Relaxed structures from a DFT study of an O vacancy holding one H in amorphous In-Ga-Zn oxide (In:Ga:Zn = 3:2:1)

They can include metastable forms and reference structures, such as a clean host or a free molecule. Learned potentials proposed many of the starting structures, and made any amorphous part.

A periodic cell (Ga24HIn36O101Zn12, charge -1), relaxed in HSE06:
174
Lattice="13.0751 0 0 0 13.0751 0 0 0 13.0751" pbc="T T T"
O 6.536 2.984 0.076
O 8.649 9.251 0.074
In 7.675 7.387 0.346
O 11.658 0.398 0.439
In 8.223 1.929 0.632
In 12.295 2.352 0.626
Zn 2.366 2.759 0.622
Zn 0.166 7.117 0.647
O 4.44 5.963 0.693
O 1.101 1.167 0.794
In 9.499 4.782 0.773
O 5.857 8.476 0.938
O 0.573 3.878 0.998
O 0.892 11.566 0.995
In 6.995 12.123 1.028
O 10.68 11.087 1.113
O 3.253 9.319 1.216
In 5.668 4.403 1.306
O 7.538 5.516 1.333
O 3.447 13.022 1.549
In 12.513 10.051 1.562
Ga 4.261 7.602 1.754
Ga 9.514 9.675 1.758
O 9.104 0.508 1.854
O 10.927 8.419 1.861
O 6.552 0.824 2.016
O 3.987 3.128 2.063
O 7.922 10.813 2.249
Ga 1.619 12.991 2.176
Zn 4.671 1.211 2.32
O 10.923 4.943 2.289
H 8.214 8.202 2.388
In 10.896 12.759 2.405
O 8.589 3.193 2.491
O 0.124 6.706 2.573
Ga 3.295 10.41 2.74
In 13.068 4.585 2.828
O 12.063 2.51 2.933
In 6.644 9.182 2.95
O 5.121 10.739 2.974
O 12.81 12.857 3.14
In 10.934 6.839 3.219
Zn 7.787 4.842 3.34
O 5.428 7.552 3.341
Zn 10.321 3.375 3.394
In 2.163 6.995 3.416
O 1.709 1.388 3.522
O 5.734 4.675 3.461
O 2.282 11.777 3.523
In 8.076 1.062 3.594
O 12.856 9.976 3.564
Ga 3.762 4.131 3.745
O 1.912 4.595 3.713
O 9.916 10.087 3.685
O 2.774 9.087 3.888
O 9.11 6.018 4.101
Ga 13.003 1.419 4.153
Zn 8.551 11.303 4.202
O 4.702 0.653 4.342
O 9.885 12.965 4.297
Ga 5.515 6.273 4.635
Ga 11.377 9.555 4.6
Ga 2.966 1.137 4.78
In 0.591 11.516 4.752
In 5.466 11.674 4.762
O 7.434 2.474 4.942
O 12.233 5.082 4.907
O 7.123 9.94 4.908
O 3.84 5.657 5.033
O 11.398 7.79 5.021
O 7.272 12.664 4.978
O 10.344 2.8 5.246
O 3.616 2.894 5.196
O 1.563 7.363 5.521
O 0.281 2.661 5.636
Zn 1.658 4.061 5.556
O 12.678 0.204 5.674
Ga 2.543 9.05 5.665
In 5.569 2.08 5.786
Ga 11.78 3.659 6.019
O 6.723 6.192 5.96
O 11.81 10.739 5.974
In 8.843 6.392 6.113
Ga 8.743 2.708 6.244
In 12.735 6.675 6.245
O 4.24 11.018 6.218
In 10.707 12.632 6.202
O 2.332 0.401 6.303
O 1.448 10.356 6.306
O 3.94 8.26 6.55
Ga 7.994 9.768 6.541
O 8.667 4.374 6.897
O 8.966 8.329 6.896
O 9.147 11.268 6.884
Zn 0.684 1.161 7.024
In 3.057 6.386 7.004
O 8.963 1.1 7.132
O 1.223 5.15 7.099
O 5.598 0.387 7.221
In 7.493 12.574 7.244
O 6.164 3.047 7.472
O 10.576 6.301 7.478
Zn 6.42 5.029 7.629
O 6.747 10.56 7.646
In 3.564 12.439 7.598
In 4.927 9.607 7.749
In 12.981 10.142 7.673
O 11.673 3.802 7.812
O 12.817 7.996 7.888
O 4.497 5.359 8.084
O 11.041 12.922 8.286
In 10.462 8.081 8.514
In 9.687 4.676 8.693
O 0.505 1.749 8.809
In 0.454 3.938 8.758
In 5.473 1.732 8.943
O 7.711 5.882 8.9
O 2.58 7.369 8.906
O 11.306 9.982 8.908
O 3.545 10.759 8.879
O 0.781 11.676 8.878
Ga 9.684 1.029 9.036
Zn 9.878 11.283 8.96
O 3.596 0.779 9.089
O 5.581 8.089 9.091
O 8.387 12.667 9.317
O 2.435 3.58 9.389
O 9.379 2.737 9.501
Ga 3.979 4.538 9.624
In 0.661 7.33 9.706
Ga 7.236 7.419 9.714
In 12.589 0.119 9.818
O 8.789 8.48 9.765
Ga 2.059 10.835 9.948
Ga 4.051 7.557 9.992
O 5.146 3.301 10.243
O 0.4 5.378 10.259
In 2.338 1.788 10.371
O 0.993 9.318 10.418
O 10.468 4.937 10.544
O 11.578 7.743 10.509
O 6.114 0.716 10.67
O 10.714 0.777 10.703
O 4.097 5.928 10.863
Ga 7.312 12.466 10.867
O 7.058 10.646 11.012
Zn 10.629 2.973 11.064
In 12.002 9.741 11.078
O 9.95 10.7 11.052
O 1.039 0.461 11.217
Ga 8.525 9.515 11.304
O 3.888 8.786 11.353
O 6.933 7.92 11.512
Ga 10.934 6.342 11.554
O 12.33 11.716 11.572
O 12.533 3.017 11.693
O 2.524 11.196 11.701
Zn 5.405 2.229 11.816
Ga 0.409 4.574 12.043
O 3.574 1.573 12.162
In 5.59 9.56 12.178
In 10.341 12.408 12.243
O 2.284 4.198 12.258
Ga 3.146 5.806 12.448
In 2.117 9.215 12.505
O 8.216 12.966 12.481
O 1.857 7.087 12.602
In 3.661 12.628 12.633
O 12.252 5.819 12.717
O 9.488 6.478 12.715
Ga 0.336 12.774 12.766
O 5.422 11.553 12.913
O 9.952 2.944 13.023
O 13.064 9.011 12.965

A periodic cell (Ga24In36O102Zn12), relaxed in r2SCAN:
174
Lattice="13.0751 0 0 0 13.0751 0 0 0 13.0751" pbc="T T T"
O 6.476 3.002 0.093
In 7.812 7.461 0.351
O 11.673 0.398 0.48
In 8.18 1.91 0.608
Zn 2.34 2.789 0.62
In 12.239 2.371 0.69
O 1.106 1.207 0.813
In 9.351 4.754 0.842
O 4.178 6.092 0.828
Zn 12.639 7.368 0.857
O 6.034 8.661 0.868
O 1.014 11.607 0.949
O 0.522 3.91 1.019
O 10.755 11.068 1.02
In 7.05 12.132 1.045
O 7.402 5.56 1.2
In 5.615 4.489 1.294
O 3.195 9.095 1.288
O 3.498 0 1.531
Ga 4.536 7.784 1.501
In 12.638 10.184 1.599
Ga 9.615 9.638 1.69
O 9.082 0.441 1.822
O 11.17 8.393 1.846
O 6.557 0.857 2.025
O 3.94 3.19 2.026
Ga 1.694 12.999 2.161
Zn 4.689 1.289 2.276
O 7.981 10.819 2.266
O 10.831 5.135 2.358
O 0.543 6.762 2.433
O 8.541 8.125 2.399
In 10.861 12.663 2.438
O 8.581 3.196 2.478
In 12.966 4.777 2.769
Ga 3.303 10.285 2.772
O 12.003 2.569 2.947
In 6.753 9.185 2.973
O 5.118 10.666 2.98
O 12.814 12.826 3.124
In 10.212 7.003 3.221
O 5.383 7.58 3.188
Zn 10.3 3.514 3.434
O 1.694 1.377 3.501
O 5.634 4.688 3.49
O 2.317 11.684 3.478
In 8.115 1.076 3.586
O 13.053 9.905 3.589
O 10.178 10.317 3.556
Ga 3.672 4.154 3.721
Zn 7.607 4.422 3.744
O 1.833 4.625 3.698
In 1.993 7.008 3.835
O 2.895 8.917 3.952
Ga 12.967 1.432 4.11
Zn 8.618 11.299 4.182
O 4.67 0.673 4.303
O 8.919 5.722 4.306
O 9.869 13.013 4.325
Ga 11.502 9.52 4.542
Ga 5.439 6.345 4.558
In 5.446 11.718 4.726
Ga 2.949 1.232 4.776
O 3.668 5.896 4.802
In 0.621 11.553 4.778
O 7.421 2.597 4.878
O 11.267 7.755 4.916
O 7.241 9.951 4.895
O 12.344 5.053 4.975
O 7.261 12.695 4.963
O 10.291 2.837 5.244
O 3.644 2.954 5.174
Zn 1.371 4.218 5.513
O 0.249 2.629 5.636
O 12.668 0.209 5.661
Ga 2.798 9.3 5.741
In 5.552 2.06 5.75
O 1.448 7.505 5.776
O 6.561 6.199 5.949
Ga 11.746 3.625 6.037
O 11.88 10.683 5.97
O 4.174 10.881 6.109
O 2.288 0.382 6.229
In 10.741 12.589 6.205
Ga 8.715 2.716 6.267
In 8.685 6.375 6.277
In 12.56 6.701 6.339
O 1.539 10.461 6.358
O 4.004 8.226 6.6
Ga 8.045 9.779 6.564
O 8.997 8.329 6.911
O 9.17 11.281 6.902
Zn 0.667 1.168 7.024
O 8.568 4.348 6.972
O 5.519 0.311 7.146
O 8.938 1.115 7.119
In 2.933 6.462 7.107
O 1.164 5.168 7.16
In 7.485 12.596 7.233
O 6.158 2.995 7.449
O 10.586 6.288 7.479
In 3.449 12.368 7.541
Zn 6.352 4.986 7.627
O 6.751 10.582 7.612
In 13.066 10.094 7.712
O 11.612 3.746 7.832
In 4.985 9.578 7.817
O 4.445 5.348 8.03
O 12.794 7.973 8.02
O 11.046 12.964 8.282
In 10.554 8.091 8.555
In 9.704 4.652 8.713
O 0.515 1.769 8.807
In 0.41 3.944 8.798
O 7.718 5.959 8.764
O 0.86 11.757 8.822
In 5.411 1.661 8.902
O 11.353 10.041 8.911
O 3.571 10.743 8.869
O 3.525 0.744 9.033
Ga 9.686 1.063 9.039
O 2.605 7.38 9.019
Zn 9.903 11.322 8.954
O 5.606 8.095 9.159
O 8.372 12.723 9.292
O 2.419 3.638 9.423
O 9.323 2.748 9.546
Ga 3.995 4.542 9.609
Ga 7.29 7.439 9.71
O 8.835 8.514 9.717
In 12.604 0.133 9.817
In 0.737 7.313 9.982
Ga 2.081 10.921 9.959
Ga 4.095 7.535 10.079
O 5.168 3.282 10.17
O 0.262 5.335 10.314
In 2.337 1.819 10.354
O 0.988 9.427 10.387
O 10.387 4.95 10.601
O 11.577 7.777 10.59
O 6.022 0.687 10.675
O 10.728 0.827 10.706
Ga 7.314 12.519 10.844
O 4.239 5.878 10.909
O 7.111 10.687 10.891
O 9.966 10.802 10.976
Zn 10.614 2.975 11.102
In 12.005 9.801 11.087
O 1.105 0.435 11.207
Ga 8.592 9.566 11.237
O 7.019 7.949 11.495
O 3.98 8.722 11.484
Ga 10.945 6.334 11.592
O 12.357 11.777 11.57
O 12.504 3.029 11.744
O 2.657 11.17 11.695
Zn 5.4 2.28 11.788
O 1.796 7.138 12.043
In 5.692 9.653 12.049
Ga 0.375 4.601 12.13
O 3.569 1.644 12.152
O 2.267 4.242 12.295
In 10.354 12.453 12.252
Ga 3.071 5.876 12.367
In 2.106 9.203 12.457
O 8.213 13.013 12.451
In 3.718 12.691 12.595
O 12.268 5.898 12.789
O 9.575 6.489 12.83
Ga 0.351 12.845 12.774
O 5.481 11.593 12.896
O 0.014 9.092 12.971
O 9.927 2.947 13.056
O 8.775 9.339 13.055

A periodic cell (Ga24HIn36O101Zn12, charge +1), relaxed in r2SCAN:
174
Lattice="13.0751 0 0 0 13.0751 0 0 0 13.0751" pbc="T T T"
O 8.706 9.322 0.048
O 6.466 2.99 0.166
In 7.74 7.478 0.314
O 11.701 0.405 0.447
In 12.206 2.41 0.607
Zn 2.357 2.822 0.611
In 8.16 1.864 0.674
Zn 12.426 7.403 0.735
O 1.14 1.221 0.786
O 5.789 8.669 0.752
In 9.35 4.772 0.858
O 4.141 6.096 0.861
O 1.13 11.647 0.869
O 0.508 3.926 0.957
O 10.787 11.115 1.222
In 5.56 4.475 1.329
O 7.297 5.717 1.326
O 3.096 9.045 1.32
H 5.953 9.337 1.443
In 6.494 11.804 1.387
O 3.605 13.066 1.488
In 12.712 10.382 1.556
Ga 4.398 7.717 1.714
O 10.862 8.269 1.744
Ga 9.584 9.729 1.691
O 6.663 0.715 2.043
O 3.962 3.123 2.039
Ga 1.786 13.029 2.109
O 9.456 1.2 2.211
O 8.15 11.004 2.249
Zn 4.766 1.297 2.312
O 8.444 3.563 2.405
O 10.841 4.954 2.412
In 10.913 12.861 2.423
O 0.035 6.76 2.489
Ga 3.297 10.314 2.715
In 13.015 4.634 2.793
O 5.132 10.727 2.769
O 12.085 2.467 2.892
O 12.862 12.724 3.102
Zn 10.182 3.077 3.199
In 10.737 6.843 3.301
O 5.343 7.58 3.313
Zn 7.623 4.993 3.403
In 7.526 8.268 3.385
O 2.304 11.682 3.428
O 1.768 1.304 3.492
O 5.584 4.741 3.488
O 12.985 9.83 3.548
O 1.845 4.431 3.639
In 8.067 0.766 3.696
O 9.867 9.682 3.74
Ga 3.665 4.085 3.791
In 0.953 7.911 3.865
O 2.788 8.979 3.921
Ga 13.061 1.403 4.091
O 8.782 6.446 4.167
Zn 8.581 11.068 4.195
O 4.768 0.482 4.29
O 9.881 12.639 4.295
Ga 3.05 1.059 4.739
Ga 5.258 6.308 4.68
Ga 11.409 9.539 4.655
In 5.514 11.432 4.696
In 0.673 11.583 4.81
O 7.454 2.348 4.863
O 11.787 7.761 4.901
O 12.298 5.057 4.961
O 7.19 9.697 4.967
O 10.335 2.669 5.123
O 3.727 2.763 5.149
O 3.68 5.557 5.149
O 7.282 12.427 5.059
Zn 1.39 4.289 5.457
O 12.665 0.221 5.629
O 0.304 2.632 5.587
In 5.605 1.988 5.755
O 1.467 7.546 5.817
Ga 2.832 9.206 5.755
Ga 11.741 3.55 5.922
O 6.578 6.17 5.92
O 11.894 10.718 5.962
O 4.174 10.805 6.102
O 2.285 0.23 6.176
Ga 8.753 2.65 6.157
In 10.725 12.617 6.221
O 1.517 10.364 6.305
In 8.649 6.414 6.351
In 12.631 6.565 6.523
O 4.102 8.135 6.524
Ga 8.087 9.759 6.624
O 8.736 4.332 6.779
O 9.165 8.367 6.868
Zn 0.729 1.181 6.963
O 9.204 11.25 6.993
O 9.002 1.056 7.073
In 2.986 6.373 7.05
O 5.573 0.296 7.204
O 1.157 5.151 7.157
In 7.509 12.55 7.312
O 6.209 2.999 7.441
O 10.633 6.291 7.48
In 3.536 12.368 7.545
Zn 6.316 4.974 7.581
O 6.767 10.537 7.647
O 11.65 3.706 7.733
In 0.012 10.067 7.715
In 5.001 9.522 7.772
O 12.808 7.966 8.091
O 4.517 5.456 8.182
O 11.09 12.94 8.283
In 9.779 4.579 8.595
O 7.775 6.018 8.604
In 10.585 8.084 8.595
O 0.571 1.747 8.76
In 0.412 3.903 8.787
O 3.61 10.712 8.843
O 0.893 11.711 8.809
In 5.486 1.675 8.931
O 2.592 7.37 8.937
O 11.383 10.048 8.935
O 3.584 0.753 9.022
Ga 9.733 1.054 9.013
Zn 9.918 11.308 8.979
O 5.633 8.123 9.191
O 2.446 3.643 9.382
O 8.42 12.739 9.355
O 9.314 2.733 9.483
Ga 4.017 4.525 9.67
Ga 7.322 7.432 9.669
O 8.839 8.533 9.723
In 12.66 0.12 9.773
Ga 2.116 10.868 9.934
In 0.76 7.299 9.982
Ga 4.089 7.449 9.984
O 5.211 3.282 10.201
In 2.375 1.831 10.318
O 0.267 5.327 10.277
O 0.995 9.405 10.423
O 10.395 4.932 10.493
O 11.551 7.78 10.623
O 6.059 0.7 10.732
O 10.805 0.869 10.659
O 7.16 10.743 10.906
O 4.23 5.877 10.953
O 9.99 10.771 11.048
Ga 7.394 12.588 10.969
Zn 10.579 2.991 11.082
In 12.016 9.808 11.085
O 1.169 0.413 11.161
Ga 8.583 9.572 11.268
O 3.9 8.678 11.364
Ga 10.868 6.301 11.531
O 7.009 7.979 11.47
O 12.373 11.789 11.584
O 12.515 3.035 11.671
O 2.696 11.131 11.66
Zn 5.425 2.287 11.828
In 5.592 9.675 11.763
O 3.571 1.67 12.126
Ga 0.365 4.616 12.096
O 1.732 7.118 12.076
In 10.375 12.526 12.182
O 2.267 4.254 12.27
Ga 3.054 5.895 12.397
In 2.096 9.179 12.447
O 8.337 0.024 12.534
In 3.676 12.719 12.519
O 12.167 5.858 12.749
O 9.427 6.414 12.708
Ga 0.39 12.896 12.732
O 5.392 11.52 12.793
O 9.927 2.954 13.037
O 13.047 9.122 13.032

A periodic cell (Ga24HIn36O101Zn12, charge +1), relaxed in HSE06:
174
Lattice="13.0751 0 0 0 13.0751 0 0 0 13.0751" pbc="T T T"
O 8.718 9.277 0.037
O 6.452 2.96 0.193
In 7.751 7.438 0.275
O 11.697 0.406 0.44
In 12.212 2.402 0.621
In 8.16 1.85 0.666
Zn 2.325 2.86 0.665
O 5.812 8.635 0.739
O 1.143 1.229 0.788
Zn 12.432 7.417 0.758
In 9.354 4.759 0.879
O 4.154 6.095 0.857
O 1.122 11.673 0.863
O 0.483 3.928 0.979
O 10.788 11.103 1.245
In 5.563 4.471 1.328
O 7.299 5.699 1.306
O 3.118 9.046 1.321
H 6.077 9.26 1.427
In 6.428 11.781 1.446
In 12.718 10.414 1.548
O 3.607 13.065 1.492
Ga 4.411 7.716 1.711
Ga 9.577 9.714 1.684
O 10.842 8.245 1.753
O 6.658 0.692 2.047
O 3.96 3.133 2.042
Ga 1.791 13.029 2.103
O 9.433 1.189 2.211
O 8.126 10.99 2.222
Zn 4.765 1.304 2.314
O 8.459 3.571 2.425
O 10.848 4.974 2.428
In 10.889 12.857 2.411
O 0.076 6.763 2.488
Ga 3.287 10.296 2.733
In 13.013 4.659 2.8
O 5.104 10.738 2.819
O 12.076 2.458 2.891
O 12.827 12.719 3.094
Zn 10.189 3.078 3.214
In 10.693 6.853 3.307
O 5.33 7.578 3.315
Zn 7.624 5.003 3.403
In 7.526 8.264 3.386
O 2.268 11.661 3.408
O 1.761 1.273 3.504
O 5.579 4.745 3.475
O 12.971 9.823 3.526
O 1.839 4.41 3.637
In 8.055 0.763 3.695
O 9.864 9.683 3.729
Ga 3.658 4.091 3.795
In 0.939 7.915 3.874
O 2.766 8.977 3.935
Ga 13.052 1.391 4.083
O 8.779 6.441 4.2
Zn 8.567 11.063 4.166
O 4.764 0.482 4.302
O 9.87 12.644 4.289
Ga 11.405 9.528 4.631
Ga 3.052 1.066 4.747
Ga 5.253 6.297 4.666
In 5.508 11.438 4.727
In 0.648 11.566 4.78
O 7.457 2.327 4.876
O 11.776 7.752 4.885
O 12.332 5.053 4.981
O 7.195 9.696 4.962
O 7.275 12.423 5.047
O 10.338 2.684 5.139
O 3.751 2.762 5.133
O 3.671 5.568 5.143
Zn 1.365 4.296 5.453
O 12.673 0.198 5.615
O 0.295 2.617 5.579
In 5.609 1.984 5.757
O 1.447 7.545 5.817
Ga 2.808 9.215 5.765
Ga 11.751 3.549 5.928
O 6.565 6.157 5.909
O 11.879 10.701 5.944
O 4.167 10.818 6.116
O 2.322 0.255 6.201
Ga 8.753 2.655 6.162
In 10.73 12.595 6.199
O 1.482 10.366 6.283
In 8.621 6.411 6.381
In 12.627 6.572 6.53
O 4.063 8.163 6.559
Ga 8.075 9.758 6.617
O 8.76 4.334 6.792
Zn 0.739 1.174 6.947
O 9.122 8.355 6.905
O 9.196 11.247 6.971
O 8.994 1.059 7.073
In 2.982 6.384 7.054
O 5.601 0.306 7.206
O 1.168 5.16 7.162
In 7.523 12.548 7.299
O 6.203 3.002 7.431
O 10.634 6.309 7.486
In 3.577 12.393 7.547
Zn 6.292 4.983 7.585
O 6.75 10.543 7.626
O 11.688 3.735 7.733
In 13.067 10.066 7.7
In 4.985 9.538 7.789
O 12.806 7.973 8.092
O 4.486 5.435 8.173
O 11.099 12.942 8.247
In 9.824 4.577 8.583
O 7.754 6.037 8.589
In 10.576 8.082 8.609
O 0.58 1.752 8.744
In 0.447 3.907 8.784
O 3.595 10.739 8.836
O 0.86 11.684 8.824
In 5.509 1.698 8.928
O 11.376 10.036 8.926
O 3.619 0.776 9.005
Ga 9.747 1.051 8.99
O 2.589 7.362 8.952
Zn 9.934 11.315 8.961
O 5.618 8.127 9.183
O 8.445 12.727 9.336
O 2.446 3.633 9.434
O 9.357 2.735 9.462
In 12.667 0.13 9.749
Ga 4.014 4.528 9.679
Ga 7.312 7.444 9.66
O 8.839 8.527 9.746
Ga 2.104 10.859 9.932
In 0.763 7.296 9.984
Ga 4.079 7.468 10.001
O 5.22 3.294 10.201
In 2.402 1.803 10.312
O 0.278 5.324 10.274
O 0.996 9.394 10.432
O 10.385 4.954 10.483
O 10.828 0.859 10.622
O 11.546 7.792 10.628
O 6.116 0.718 10.695
O 7.179 10.751 10.937
O 4.219 5.887 10.953
Ga 7.43 12.597 10.953
Zn 10.564 3.008 11.09
In 12.031 9.813 11.078
O 10.013 10.773 11.056
O 1.133 0.453 11.151
Ga 8.608 9.584 11.274
O 3.913 8.728 11.351
Ga 10.877 6.304 11.533
O 6.99 7.957 11.461
O 12.381 11.788 11.582
O 12.48 3.055 11.709
O 2.656 11.149 11.662
Zn 5.439 2.273 11.814
In 5.625 9.664 11.783
O 3.599 1.613 12.091
Ga 0.356 4.619 12.1
O 1.763 7.138 12.062
In 10.399 12.546 12.147
O 2.25 4.27 12.31
Ga 3.055 5.898 12.404
In 2.105 9.183 12.448
O 8.384 0.062 12.489
In 3.68 12.691 12.539
O 12.193 5.89 12.735
O 9.44 6.379 12.717
Ga 0.391 12.909 12.72
O 5.385 11.494 12.822
O 9.898 2.955 13.044
O 13.065 9.137 13.051
